Relaxed crystal structures

TlCuS2 (I-42d), relaxed in r2SCANh:
{"group": "I-42d", "cell": {"a": 5.602, "c": 11.266}, "sites": [["Tl", "4a", 0, 0, 0], ["Cu", "4b", 0, 0, 0.5], ["S", "8d", 0.2906, 0.25, 0.125]]}

TlNiS (P21/c), relaxed in r2SCAN:
{"group": "P2_1/c", "cell": {"a": 6.286, "b": 6.234, "c": 7.519, "beta": 119.05}, "sites": [["Tl", "4e", 0.1517, 0.0876, 0.3635], ["Ni", "4e", 0.4679, 0.6485, 0.3901], ["S", "4e", 0.3747, 0.6524, 0.6319]]}

TlNiS (P4/nmm), relaxed in r2SCAN:
{"group": "P4/nmm", "origin": 2, "cell": {"a": 3.928, "c": 7.948}, "sites": [["Ni", "2a", 0.75, 0.25, 0], ["S", "2c", 0.25, 0.25, 0.1491], ["Tl", "2c", 0.25, 0.25, 0.6682]]}
